Relaxed point defects in Se3Ca4Sb2Al2 (R-3m)

Each is one defect in a periodic cell, named by the atoms that it adds and removes. Nearby atoms may have rearranged, and its site needn't be the most stable one. Unless it was free, the lattice is the bulk crystal's, which may come from another functional.

Al in place of one Se atom (Al15Ca28Sb14Se20, charge -3), relaxed in r2SCAN:
77
Lattice="-8.5061 -7.3665 0 2.1265 -11.0497 0 0 -2.4555 19.1153" pbc="T T T"
Ca -6.364 -13.552 1.725
Ca -2.142 -13.523 1.701
Ca -4.255 -9.823 1.69
Ca 0.03 -9.79 1.733
Ca -6.401 -6.119 1.739
Ca -2.093 -6.145 1.696
Ca 0 -2.417 1.703
Al -6.375 -15.976 3.377
Se -0.047 -12.341 3.384
Se -4.185 -12.216 3.38
Se -6.345 -8.68 3.386
Se -2.212 -8.569 3.382
Se -4.157 -4.93 3.378
Se -0.023 -4.83 3.38
Ca -6.384 -18.387 5.015
Ca -4.264 -14.759 4.987
Ca -6.363 -11.099 5.023
Ca -2.076 -11.016 5.023
Ca -4.298 -7.355 5.027
Ca 0.028 -7.385 4.985
Ca -2.115 -3.683 5.053
Sb -4.215 -17.201 7.209
Sb -6.378 -13.49 7.179
Sb -2.135 -13.512 7.165
Sb -4.249 -9.827 7.167
Sb -0.029 -9.841 7.213
Sb -2.115 -6.154 7.171
Sb 0.014 -2.452 7.175
Al -6.385 -15.959 8.226
Al -4.264 -12.272 8.289
Al -0.016 -12.287 8.293
Al -6.371 -8.591 8.297
Al -2.145 -8.596 8.305
Al -4.236 -4.908 8.301
Al -0.002 -4.902 8.288
Al -6.374 -15.968 10.786
Al -4.241 -12.281 10.841
Al 0.008 -12.294 10.844
Al -6.378 -8.611 10.846
Al -0.001 -4.917 10.842
Al -2.108 -15.952 10.852
Al -2.137 -8.592 10.852
Sb -6.383 -18.404 11.964
Sb -4.266 -14.735 11.964
Sb -6.382 -11.056 11.983
Sb -2.127 -11.045 11.982
Sb -4.272 -7.358 11.984
Sb 0.005 -7.374 11.962
Sb -2.117 -3.678 12.008
Ca -2.135 -13.501 14.046
Ca -4.262 -9.818 14.05
Ca -2.127 -6.139 14.047
Ca -4.263 -17.179 14.062
Ca -6.387 -13.509 14.053
Ca 0.004 -9.818 14.053
Ca 0.001 -2.446 14.063
Se -6.381 -15.96 15.725
Se -2.122 -15.955 15.694
Se -4.254 -12.279 15.704
Se -0.003 -12.27 15.717
Se -6.382 -8.588 15.72
Se -2.132 -8.589 15.695
Se 0 -4.92 15.697
Ca -4.239 -14.728 17.439
Ca 0.004 -14.729 17.429
Ca -6.382 -11.057 17.437
Ca -2.13 -11.042 17.435
Ca -4.249 -7.363 17.424
Ca -0.006 -7.363 17.43
Ca -6.38 -18.419 17.498
Se -4.196 -17.162 19.035
Se -0.045 -9.788 19.034
Se -0.001 -2.504 19.031
Se -6.381 -13.512 19.099
Se -2.113 -13.502 19.098
Se -4.257 -9.811 19.09
Se -2.122 -6.13 19.092

Al in place of one Se atom (Al15Ca28Sb14Se20, charge +2, atomic moments summing to 0.3 μB), relaxed in r2SCAN:
77
Lattice="-8.5061 -7.3665 0 2.1265 -11.0497 0 0 -2.4555 19.1153" pbc="T T T"
Se -6.381 -18.401 0.028
Se -4.293 -14.766 0.046
Se 0.036 -7.391 0.054
Ca -2.137 -13.538 1.641
Ca -4.232 -9.821 1.646
Ca -0.009 -2.47 1.632
Ca -6.371 -13.435 1.686
Ca -0.038 -9.886 1.683
Ca -6.343 -6.206 1.685
Ca -2.122 -6.129 1.661
Se -0.049 -12.351 3.369
Se -4.217 -12.238 3.364
Se -6.351 -8.667 3.367
Se -2.099 -8.566 3.397
Se -4.279 -4.918 3.41
Se -0.005 -4.87 3.386
Al -6.327 -16.164 4.392
Ca -2.097 -10.994 5.044
Ca -4.28 -7.381 5.043
Ca -6.396 -18.975 5.106
Ca -6.332 -11.096 5.063
Ca -2.159 -3.708 5.087
Ca -3.957 -14.452 5.168
Ca -0.267 -7.109 5.161
Sb -4.422 -17.1 6.944
Sb 0.166 -9.731 6.985
Sb -6.367 -13.536 7.14
Sb -4.247 -9.807 7.124
Sb -2.046 -13.387 7.261
Sb -2.226 -6.113 7.255
Sb 0.02 -2.599 7.278
Al -2.264 -15.9 8.215
Al -2.086 -8.629 8.19
Al -6.382 -8.525 8.179
Al -4.292 -12.227 8.282
Al 0.114 -12.169 8.262
Al -0.003 -5.023 8.35
Al -6.375 -15.904 8.373
Al -2.191 -15.969 10.787
Al -4.265 -12.279 10.828
Al 0.035 -12.209 10.822
Al -2.064 -8.628 10.774
Al -6.373 -8.535 10.76
Al -6.368 -15.962 10.912
Al 0.021 -4.947 10.88
Sb -4.219 -7.371 11.843
Sb -2.16 -3.663 11.797
Sb -6.386 -10.993 11.879
Sb -2.129 -11.05 11.908
Sb -6.352 -18.416 11.97
Sb -4.253 -14.708 11.965
Sb -0.013 -7.383 11.975
Ca -4.238 -17.188 14.026
Ca -6.384 -13.486 14.026
Ca -2.12 -13.5 14.03
Ca -4.256 -9.815 14.02
Ca -0.007 -9.83 14.044
Ca -2.137 -6.128 14.02
Ca -0.012 -2.46 14.018
Se -6.376 -15.963 15.696
Se -2.127 -15.961 15.7
Se -4.25 -12.271 15.697
Se 0.002 -12.286 15.703
Se -6.381 -8.595 15.696
Se -2.135 -8.596 15.705
Se -0.006 -4.903 15.691
Ca -6.379 -18.418 17.408
Ca -4.26 -14.743 17.395
Ca 0.002 -14.74 17.398
Ca -2.117 -11.054 17.405
Ca -6.378 -11.046 17.391
Ca -4.264 -7.371 17.399
Ca 0.002 -7.382 17.392
Se -6.378 -13.51 19.093
Se -2.12 -13.519 19.099
Se -4.249 -9.822 19.107
Se -2.129 -6.153 19.086

Al in place of one Se atom (Al15Ca28Sb14Se20, charge -2, atomic moments summing to 0.3 μB), relaxed in r2SCAN:
77
Lattice="-8.5061 -7.3665 0 2.1265 -11.0497 0 0 -2.4555 19.1153" pbc="T T T"
Ca -2.145 -13.532 1.707
Ca -4.251 -9.825 1.693
Ca -2.092 -6.143 1.701
Ca -0.006 -2.417 1.705
Ca -6.369 -13.509 1.752
Ca -0.005 -9.817 1.752
Ca -6.374 -6.146 1.76
Al -6.374 -15.964 3.407
Se -0.056 -12.346 3.389
Se -4.183 -12.211 3.383
Se -6.342 -8.686 3.386
Se -2.214 -8.568 3.384
Se -4.155 -4.933 3.384
Se -0.026 -4.822 3.384
Ca -6.378 -18.436 5.001
Ca -4.221 -14.727 5
Ca -6.359 -11.097 5.04
Ca -2.087 -11.015 5.041
Ca -4.291 -7.359 5.042
Ca -0.011 -7.346 4.989
Ca -2.118 -3.682 5.065
Sb -4.238 -17.193 7.186
Sb -6.374 -13.5 7.18
Sb -2.128 -13.502 7.173
Sb -4.249 -9.823 7.167
Sb -0.001 -9.824 7.177
Sb -2.123 -6.149 7.175
Sb 0.014 -2.453 7.175
Al -6.383 -15.954 8.253
Al -4.265 -12.267 8.286
Al -0.006 -12.268 8.279
Al -6.373 -8.584 8.29
Al -2.132 -8.598 8.284
Al -4.251 -4.906 8.289
Al -0.001 -4.905 8.283
Al -6.373 -15.965 10.808
Al -2.118 -15.959 10.839
Al -4.241 -12.283 10.835
Al 0.009 -12.287 10.83
Al -6.373 -8.607 10.839
Al -2.125 -8.602 10.834
Al 0.002 -4.918 10.834
Sb -6.381 -18.408 11.962
Sb -4.261 -14.732 11.966
Sb -6.381 -11.056 11.97
Sb -2.124 -11.049 11.97
Sb -4.258 -7.362 11.969
Sb -0.001 -7.37 11.961
Sb -2.127 -3.679 11.977
Ca -4.259 -17.184 14.045
Ca -6.385 -13.506 14.042
Ca -2.132 -13.503 14.04
Ca -4.258 -9.821 14.04
Ca -0.003 -9.821 14.044
Ca -2.129 -6.136 14.037
Ca -0.002 -2.451 14.044
Se -6.382 -15.96 15.714
Se -2.125 -15.957 15.705
Se -4.255 -12.28 15.71
Se -0.001 -12.276 15.713
Se -6.381 -8.592 15.712
Se -2.133 -8.59 15.703
Se -0.001 -4.917 15.703
Ca -4.251 -14.736 17.438
Ca 0.007 -14.733 17.429
Ca -6.383 -11.052 17.436
Ca -2.126 -11.045 17.434
Ca -4.255 -7.363 17.431
Ca -0.002 -7.368 17.433
Ca -6.378 -18.417 17.463
Se -4.235 -17.184 19.067
Se -6.385 -13.504 19.101
Se -2.119 -13.513 19.097
Se -4.249 -9.815 19.094
Se -0.016 -9.809 19.064
Se -2.125 -6.135 19.092
Se -0.001 -2.477 19.059

Sb in place of one Ca atom (Al14Ca27Sb15Se21, charge -1), loosely relaxed in r2SCAN:
77
Lattice="-8.5061 -7.3665 0 2.1265 -11.0497 0 0 -2.4555 19.1153" pbc="T T T"
Ca -4.161 -9.864 1.588
Ca -6.384 -13.465 1.68
Ca -2.138 -13.516 1.686
Ca -6.407 -6.12 1.664
Ca -2.133 -6.133 1.698
Ca -0.033 -2.43 1.675
Ca 0.045 -9.849 1.753
Se -6.244 -8.664 2.986
Se -6.365 -15.869 3.296
Se -0.068 -12.337 3.328
Se -4.25 -12.257 3.384
Se -2.122 -8.589 3.375
Se -4.274 -4.943 3.401
Se -0.002 -4.861 3.4
Ca -4.306 -14.762 5.004
Ca -2.067 -11.064 5.024
Ca -6.358 -10.882 5.038
Ca -4.371 -7.458 5.037
Ca 0.053 -7.389 5.001
Ca -2.128 -3.638 5.052
Sb -7.582 -7.911 5.65
Sb -6.373 -13.467 7.111
Sb -2.173 -13.532 7.147
Sb 0.062 -9.839 7.054
Sb -2.111 -6.186 7.099
Sb -4.183 -9.842 7.187
Sb -4.242 -17.053 7.42
Sb -0.147 -2.487 7.472
Al -6.495 -15.877 8.311
Al -4.27 -12.286 8.291
Al -0.172 -12.17 8.321
Al -6.315 -8.616 8.287
Al -2.029 -8.638 8.271
Al 0.002 -5.049 8.301
Al -4.081 -4.886 8.34
Al -4.269 -12.273 10.84
Al -6.408 -8.581 10.833
Al -2.139 -8.588 10.823
Al -2.124 -15.961 10.877
Al -6.442 -15.923 10.852
Al -0.081 -12.241 10.857
Al -0.023 -4.928 10.853
Sb -6.425 -18.398 11.93
Sb -4.281 -14.728 11.946
Sb -6.414 -11.038 11.944
Sb -2.19 -11.017 12.008
Sb -4.277 -7.366 11.96
Sb -0.053 -7.351 12.022
Sb -2.138 -3.648 11.968
Ca -4.284 -17.183 14.021
Ca -6.4 -13.49 14.035
Ca -2.153 -13.49 14.029
Ca -0.031 -9.815 14.041
Ca -2.16 -6.119 14.045
Ca -0.015 -2.435 14.039
Ca -4.293 -9.806 14.057
Se -6.396 -15.958 15.693
Se -2.149 -15.949 15.691
Se -4.271 -12.27 15.707
Se -0.016 -12.27 15.699
Se -6.406 -8.578 15.713
Se -2.144 -8.581 15.706
Se -0.012 -4.896 15.707
Ca -6.405 -18.398 17.419
Ca -4.263 -14.73 17.398
Ca -0.005 -14.733 17.402
Ca -6.385 -11.042 17.429
Ca -2.123 -11.037 17.409
Ca -4.26 -7.353 17.406
Ca -0.013 -7.369 17.41
Se -6.389 -13.522 19.041
Se -4.226 -9.794 19.05
Se -4.259 -17.172 19.068
Se -2.095 -13.518 19.052
Se 2.103 -13.489 19.063
Se -0.016 -9.816 19.1
Se -2.138 -6.147 19.078

Sb in place of one Ca atom (Al14Ca27Sb15Se21, charge -3), loosely relaxed in r2SCAN:
77
Lattice="-8.5061 -7.3665 0 2.1265 -11.0497 0 0 -2.4555 19.1153" pbc="T T T"
Ca -2.194 -13.558 1.618
Ca -6.414 -13.454 1.652
Ca -4.242 -9.82 1.673
Ca -6.412 -6.164 1.742
Ca -2.114 -6.127 1.726
Ca 0.009 -2.442 1.715
Ca 0.04 -9.835 1.777
Se -0.126 -12.404 3.095
Se -6.342 -15.806 3.197
Se -4.287 -12.294 3.325
Se -6.311 -8.637 3.303
Se -2.152 -8.581 3.357
Se -4.254 -4.917 3.359
Se -0.009 -4.901 3.38
Ca -4.311 -14.809 5.016
Ca -2.149 -11.13 4.985
Ca -6.402 -10.997 5.01
Ca -4.298 -7.369 5.037
Ca -2.063 -3.471 5.058
Ca 0.055 -7.659 5.194
Sb 0.729 -10.636 5.763
Sb -4.239 -17.223 7.14
Sb -2.178 -13.559 7.149
Sb -6.352 -13.493 7.128
Sb -4.221 -9.837 7.14
Sb -2.112 -6.059 7.056
Sb 0.096 -2.651 7.251
Al 0.063 -12.289 7.943
Al -6.386 -8.608 8.24
Al -4.244 -12.274 8.271
Sb -0.028 -9.58 8.291
Al -2.35 -8.366 8.337
Al -4.269 -4.964 8.285
Al -6.144 -15.823 8.398
Al 0.018 -5.027 8.36
Al 0.038 -12.33 10.564
Al -4.22 -12.307 10.834
Al -6.336 -8.603 10.806
Al -2.056 -15.977 10.852
Al -6.234 -15.934 10.918
Al -2.167 -8.56 10.873
Al 0.012 -5.001 10.898
Sb -6.383 -18.451 11.894
Sb -6.361 -11.068 11.949
Sb -2.07 -11.066 11.876
Sb 0.034 -7.435 12.017
Sb -2.086 -3.68 11.988
Sb -4.141 -14.702 12.076
Sb -4.288 -7.35 12.066
Ca -4.272 -17.189 14.03
Ca -6.358 -13.507 14.014
Ca -2.064 -13.493 14.049
Ca 0.017 -9.872 14.004
Ca -4.227 -9.843 13.982
Ca -2.11 -6.146 14.016
Ca 0.02 -2.462 14.001
Se -6.381 -15.975 15.703
Se -2.105 -15.963 15.72
Se -4.235 -12.267 15.698
Se 0.029 -12.287 15.729
Se -6.378 -8.609 15.694
Se -2.114 -8.623 15.685
Se 0.018 -4.914 15.702
Ca -6.378 -18.426 17.42
Ca 0.01 -14.75 17.43
Ca -4.244 -14.733 17.386
Ca -6.368 -11.04 17.402
Ca -2.123 -11.047 17.417
Ca -4.245 -7.383 17.382
Ca -0.002 -7.379 17.39
Se -4.259 -17.203 19.024
Se -6.38 -13.494 19.037
Se -2.134 -13.498 19.049
Se -2.12 -6.184 19.038
Se -8.495 -9.828 19.073
Se -4.246 -9.808 19.072
Se -0.017 -9.823 19.069

Sb in place of one Ca atom (Al14Ca27Sb15Se21, charge -2, atomic moments summing to 0.4 μB), loosely relaxed in r2SCAN:
77
Lattice="-8.5061 -7.3665 0 2.1265 -11.0497 0 0 -2.4555 19.1153" pbc="T T T"
Ca -2.179 -13.563 1.621
Ca -6.396 -13.483 1.642
Ca -4.247 -9.835 1.666
Ca -6.413 -6.183 1.732
Ca -2.122 -6.15 1.691
Ca 0.011 -2.451 1.716
Ca 0.033 -9.864 1.755
Se -0.112 -12.431 3.15
Se -6.36 -15.847 3.219
Se -4.273 -12.307 3.338
Se -6.312 -8.653 3.307
Se -2.148 -8.599 3.353
Se -4.253 -4.942 3.359
Se -0.007 -4.941 3.373
Ca -4.312 -14.815 4.999
Ca -2.114 -11.128 4.985
Ca -6.397 -11.017 4.99
Ca -4.302 -7.396 5.024
Ca -2.093 -3.594 5.018
Ca 0.032 -7.542 5.085
Sb 0.786 -10.561 5.807
Sb -4.214 -17.217 7.136
Sb -2.172 -13.56 7.137
Sb -6.365 -13.518 7.135
Sb -4.24 -9.868 7.127
Sb -2.101 -6.117 7.098
Sb 0.073 -2.615 7.203
Al 0.041 -12.307 7.97
Al -6.386 -8.604 8.231
Al -4.261 -12.295 8.271
Sb -0.02 -9.602 8.303
Al -4.25 -4.967 8.291
Al -6.097 -15.836 8.426
Al -2.395 -8.425 8.378
Al 0.011 -4.992 8.353
Al 0.04 -12.235 10.607
Al -2.067 -15.961 10.849
Al -4.226 -12.302 10.829
Al -6.334 -8.597 10.793
Al -6.225 -15.901 10.939
Al -2.191 -8.541 10.907
Al 0.02 -4.969 10.884
Sb -6.37 -18.426 11.887
Sb -6.357 -11.052 11.943
Sb -2.082 -11.053 11.88
Sb -2.091 -3.622 11.922
Sb 0.027 -7.409 11.995
Sb -4.134 -14.684 12.085
Sb -4.303 -7.329 12.064
Ca -6.361 -13.496 14.024
Ca 0.014 -9.851 14.013
Ca -4.235 -9.831 14
Ca -2.113 -6.118 14.003
Ca 0.023 -2.453 14.006
Ca -4.27 -17.174 14.054
Ca -2.062 -13.482 14.064
Se -6.383 -15.97 15.703
Se -2.102 -15.957 15.714
Se -4.234 -12.265 15.699
Se 0.032 -12.278 15.721
Se -6.379 -8.603 15.696
Se -2.116 -8.61 15.673
Se 0.011 -4.909 15.69
Ca -6.377 -18.43 17.426
Ca 0.012 -14.752 17.428
Ca -4.244 -14.735 17.396
Ca -6.371 -11.047 17.406
Ca -2.12 -11.046 17.418
Ca -4.24 -7.382 17.389
Ca -0.005 -7.381 17.394
Se -4.255 -17.212 19.036
Se -6.383 -13.507 19.045
Se -2.116 -6.182 19.049
Se -2.127 -13.508 19.059
Se -8.499 -9.84 19.078
Se -4.25 -9.818 19.07
Se -0.012 -9.833 19.073

Se in place of one Ca atom (Al14Ca27Sb14Se22, charge -2), loosely relaxed in r2SCAN:
77
Lattice="-8.5061 -7.3665 0 2.1265 -11.0497 0 0 -2.4555 19.1153" pbc="T T T"
Ca -2.169 -13.56 1.615
Ca -6.351 -13.447 1.613
Ca -4.232 -9.83 1.666
Ca -6.386 -6.182 1.716
Ca -2.11 -6.138 1.667
Ca 0.025 -2.43 1.711
Ca 0.073 -9.86 1.763
Se -6.285 -15.79 3.133
Se -0.105 -12.441 3.131
Se -6.299 -8.651 3.306
Se -2.148 -8.565 3.309
Se 0.02 -4.902 3.347
Se -4.244 -12.278 3.362
Se -4.244 -4.937 3.357
Ca -4.303 -14.792 5
Ca -2.01 -11.076 4.959
Ca -6.386 -10.997 5.027
Ca -4.306 -7.385 5.02
Ca 0.076 -7.438 4.956
Ca -2.097 -3.61 4.991
Se 0.597 -10.145 5.54
Sb -4.252 -17.182 7.143
Sb -2.102 -13.51 7.146
Sb -4.217 -9.846 7.134
Sb -2.093 -6.147 7.102
Sb -0.006 -2.434 7.123
Sb -6.39 -13.522 7.158
Sb 0.03 -9.841 7.982
Al -4.25 -12.299 8.243
Al -6.388 -8.584 8.208
Al -4.257 -4.939 8.249
Al -0.01 -4.855 8.258
Al -6.203 -15.874 8.443
Al 0.018 -12.474 8.437
Al -2.246 -8.497 8.353
Al -2.066 -15.971 10.818
Al -4.224 -12.31 10.807
Al -6.338 -8.621 10.771
Al 0.024 -4.945 10.813
Al -2.145 -8.579 10.893
Al -6.261 -15.933 10.959
Al 0.033 -12.399 10.954
Sb -6.357 -11.065 11.931
Sb -6.335 -18.444 11.963
Sb -2.112 -11.064 11.954
Sb -4.278 -7.359 12.004
Sb 0.023 -7.379 11.978
Sb -4.147 -14.705 12.052
Sb -2.09 -3.776 12.073
Ca -6.352 -13.506 14.024
Ca -4.242 -9.837 14.014
Ca 0.027 -9.846 14.011
Ca 0.036 -2.478 14.031
Ca -4.238 -17.191 14.055
Ca -2.071 -13.502 14.074
Ca -2.109 -6.186 14.073
Se -6.365 -15.973 15.694
Se -2.097 -15.973 15.723
Se -4.229 -12.276 15.703
Se 0.042 -12.287 15.712
Se -6.363 -8.612 15.703
Se -2.104 -8.636 15.693
Se 0.033 -4.928 15.711
Ca -6.367 -18.427 17.42
Ca 0.028 -14.753 17.426
Ca -4.228 -14.736 17.394
Ca -6.353 -11.053 17.408
Ca -2.099 -11.064 17.42
Ca -4.227 -7.389 17.397
Ca 0.021 -7.388 17.401
Se -4.231 -17.207 19.012
Se -6.362 -13.497 19.038
Se -2.099 -6.18 19.037
Se -2.109 -13.511 19.054
Se -8.481 -9.836 19.064
Se -4.23 -9.821 19.059
Se 0.006 -9.83 19.064

Se in place of one Ca atom (Al14Ca27Sb14Se22, charge -4), relaxed in r2SCAN:
77
Lattice="-8.5061 -7.3665 0 2.1265 -11.0497 0 0 -2.4555 19.1153" pbc="T T T"
Ca -6.405 -13.296 1.599
Ca -4.09 -9.955 1.591
Ca -2.196 -13.595 1.717
Ca -2.18 -6.183 1.72
Ca -0.031 -9.836 1.769
Ca -0.078 -2.439 1.754
Ca -6.679 -6.311 2.143
Se -6.177 -9.076 3.008
Se -6.679 -15.533 3.06
Se -0.158 -12.344 3.295
Se -4.235 -12.372 3.403
Se -2.192 -8.614 3.399
Se -4.266 -4.961 3.362
Se -0.105 -4.874 3.373
Se -5.337 -17.842 4.842
Ca -6.397 -11.061 5.013
Ca -0.05 -7.377 5.03
Ca -4.516 -15.145 5.077
Ca -2.104 -11.091 5.059
Ca -4.726 -7.398 5.056
Ca -2.179 -3.636 5.056
Sb 0.043 -9.819 7.114
Sb 0.01 -2.449 7.134
Sb -6.414 -13.5 7.186
Sb -2.151 -13.527 7.181
Sb -4.251 -9.822 7.179
Sb -2.139 -6.134 7.178
Sb -4.046 -17.068 7.693
Al 0.001 -12.259 8.201
Al -6.378 -15.957 8.28
Al -4.284 -12.276 8.256
Al -6.405 -8.581 8.278
Al -2.072 -8.608 8.259
Al -0.039 -4.859 8.293
Al -4.048 -4.79 8.519
Al -6.362 -15.949 10.819
Al -4.245 -12.281 10.819
Al 0.024 -12.293 10.777
Al -6.361 -8.614 10.817
Al -2.111 -8.589 10.816
Al 0.013 -4.929 10.854
Al -1.992 -15.89 11.008
Sb -6.374 -18.407 11.95
Sb -4.237 -14.716 11.993
Sb -6.366 -11.062 12.01
Sb -2.116 -11.056 11.952
Sb -4.241 -7.361 11.983
Sb -0.004 -7.371 12.015
Sb -2.01 -3.603 12.126
Ca -4.254 -17.188 14.007
Ca -6.379 -13.507 14.04
Ca -2.112 -13.492 14.042
Ca -4.245 -9.818 14.017
Ca 0 -9.834 14.013
Ca -2.116 -6.128 14.039
Ca 0.061 -2.411 14.095
Se -6.384 -15.989 15.684
Se -2.121 -15.973 15.699
Se -4.249 -12.271 15.697
Se 0.011 -12.266 15.731
Se -6.365 -8.575 15.74
Se -2.14 -8.597 15.686
Se 0.017 -4.9 15.729
Ca -4.254 -14.763 17.385
Ca 0.018 -14.76 17.419
Ca -2.14 -11.041 17.417
Ca -0.022 -7.379 17.392
Ca -6.396 -18.404 17.484
Ca -6.365 -11.019 17.465
Ca -4.272 -7.387 17.467
Se -6.392 -13.501 18.933
Se -2.084 -13.564 19.006
Se -0.064 -9.796 19.023
Se -4.279 -17.185 19.067
Se 2.09 -13.513 19.111
Se -4.245 -9.84 19.08
Se -2.14 -6.171 19.068

Se in place of one Al atom (Al13Ca28Sb14Se22, charge -1), loosely relaxed in r2SCAN:
77
Lattice="-8.5061 -7.3665 0 2.1265 -11.0497 0 0 -2.4555 19.1153" pbc="T T T"
Ca -6.36 -13.499 1.701
Ca -2.092 -13.497 1.698
Ca -4.219 -9.803 1.69
Ca 0.025 -9.814 1.708
Ca -6.354 -6.114 1.69
Ca -2.101 -6.137 1.704
Ca 0.011 -2.433 1.697
Se -6.352 -15.959 3.347
Se -4.204 -12.254 3.336
Se -6.34 -8.543 3.333
Se 0.015 -4.883 3.345
Se 0.031 -12.242 3.422
Se -2.08 -8.596 3.404
Se -4.198 -4.896 3.363
Ca -6.337 -10.928 4.994
Ca -6.281 -18.389 5.116
Ca -4.198 -14.746 5.062
Ca -2.161 -11.055 5.07
Ca -4.202 -7.343 5.133
Ca 0.078 -7.336 5.081
Ca -2.073 -3.677 5.098
Sb -6.282 -13.347 6.837
Sb -4.223 -17.14 7.071
Sb -2.053 -13.476 7.159
Sb -4.213 -9.824 7.179
Sb -2.03 -6.143 7.168
Sb 0.054 -2.476 7.172
Sb 0.07 -9.841 7.299
Al -4.277 -12.311 8.192
Al -6.345 -8.488 8.183
Al 0.177 -4.994 8.214
Al -4.251 -4.945 8.187
Al 0.079 -12.319 8.321
Al -2.11 -8.587 8.283
Se -7.037 -15.64 8.868
Al -2.141 -16.007 10.754
Al -4.29 -12.329 10.762
Al -6.367 -8.609 10.751
Al -2.113 -8.599 10.846
Al 0.028 -4.991 10.789
Al -0.009 -12.343 10.864
Al -6.553 -16.075 11.133
Sb -4.31 -14.786 11.9
Sb -6.392 -11.057 11.928
Sb -2.16 -11.088 11.922
Sb -2.138 -3.754 11.931
Sb -6.386 -18.533 12.028
Sb -4.278 -7.38 11.95
Sb -0.106 -7.333 12.163
Ca -4.267 -17.216 14.031
Ca -6.386 -13.502 14.035
Ca -2.149 -13.532 13.984
Ca -0.04 -9.857 14.047
Ca -4.268 -9.836 14.005
Ca -0.018 -2.524 14.043
Ca -2.203 -6.133 14.102
Se -6.387 -15.976 15.722
Se -2.163 -15.954 15.736
Se -4.253 -12.29 15.71
Se -0.016 -12.306 15.708
Se -6.384 -8.614 15.722
Se -2.152 -8.615 15.741
Se -0.006 -4.917 15.751
Ca -6.379 -18.425 17.41
Ca -4.265 -14.73 17.423
Ca -0.002 -14.731 17.425
Ca -6.373 -11.054 17.422
Ca -2.125 -11.062 17.414
Ca -4.26 -7.376 17.425
Ca 0.003 -7.377 17.417
Se -4.242 -17.182 19.101
Se -6.372 -13.5 19.11
Se -2.111 -13.502 19.106
Se -8.498 -9.816 19.102
Se -4.236 -9.822 19.104
Se 0.011 -9.825 19.1
Se -2.116 -6.133 19.1

Se in place of one Al atom (Al13Ca28Sb14Se22, charge -3), relaxed in r2SCAN:
77
Lattice="-8.5061 -7.3665 0 2.1265 -11.0497 0 0 -2.4555 19.1153" pbc="T T T"
Ca -6.418 -13.518 1.696
Ca -2.144 -13.524 1.699
Ca -4.283 -9.819 1.707
Ca -0.028 -9.828 1.738
Ca -6.389 -6.142 1.723
Ca -2.151 -6.14 1.719
Ca -0.016 -2.458 1.706
Se -6.385 -15.962 3.322
Se -4.328 -12.313 3.311
Se -0.026 -12.32 3.322
Se -2.186 -8.584 3.336
Se -6.393 -8.61 3.363
Se -4.264 -4.904 3.373
Se -0.029 -4.898 3.358
Ca -2.318 -11.139 5.004
Ca -6.359 -18.42 5.097
Ca -4.291 -14.759 5.149
Ca 0.006 -7.363 5.098
Ca -2.142 -3.654 5.119
Ca -6.419 -11.058 5.157
Ca -4.271 -7.36 5.161
Sb -0.186 -9.947 6.658
Sb -4.29 -17.16 7.085
Sb -6.391 -13.552 7.073
Sb -2.099 -6.099 7.144
Sb -2.125 -13.525 7.197
Sb -4.32 -9.806 7.21
Sb -0.023 -2.434 7.22
Al -2.073 -8.633 8.042
Al -4.342 -12.32 8.185
Al -0.019 -12.102 8.19
Al -4.332 -4.964 8.227
Al 0.092 -4.952 8.229
Al -6.436 -8.463 8.282
Se 1.308 -9.105 9.353
Al -0.933 -8.912 10.294
Al -2.077 -16.06 10.801
Al -4.199 -12.211 10.752
Al 0.081 -12.232 10.779
Al 0.067 -4.939 10.81
Al -6.329 -8.498 10.869
Al -6.382 -15.965 11.443
Sb -6.35 -11.012 11.939
Sb -2.055 -10.959 11.876
Sb -2.091 -3.677 11.885
Sb -4.143 -14.666 11.958
Sb -4.157 -7.398 11.956
Sb -6.367 -18.542 12.229
Sb -0.061 -7.246 12.23
Ca -4.177 -17.205 13.976
Ca -6.308 -13.465 14.023
Ca -2.057 -13.446 13.955
Ca -4.224 -9.774 13.95
Ca -0.023 -9.819 14.066
Ca -2.23 -6.089 14.056
Ca 0.022 -2.548 14.094
Se -6.36 -15.951 15.736
Se -4.217 -12.251 15.714
Se -2.135 -15.917 15.753
Se -0.005 -12.289 15.764
Se -6.357 -8.608 15.75
Se -2.143 -8.596 15.766
Se 0.001 -4.928 15.768
Ca -6.37 -18.413 17.402
Ca -4.26 -14.721 17.406
Ca -0.008 -14.729 17.441
Ca -6.372 -11.045 17.417
Ca -2.135 -11.048 17.427
Ca -4.261 -7.366 17.416
Ca -0.001 -7.381 17.409
Se -4.262 -17.191 19.097
Se -6.392 -13.505 19.093
Se -2.145 -13.506 19.113
Se 2.119 -13.5 19.109
Se -4.269 -9.82 19.107
Se -0.013 -9.83 19.104
Se -2.137 -6.149 19.093
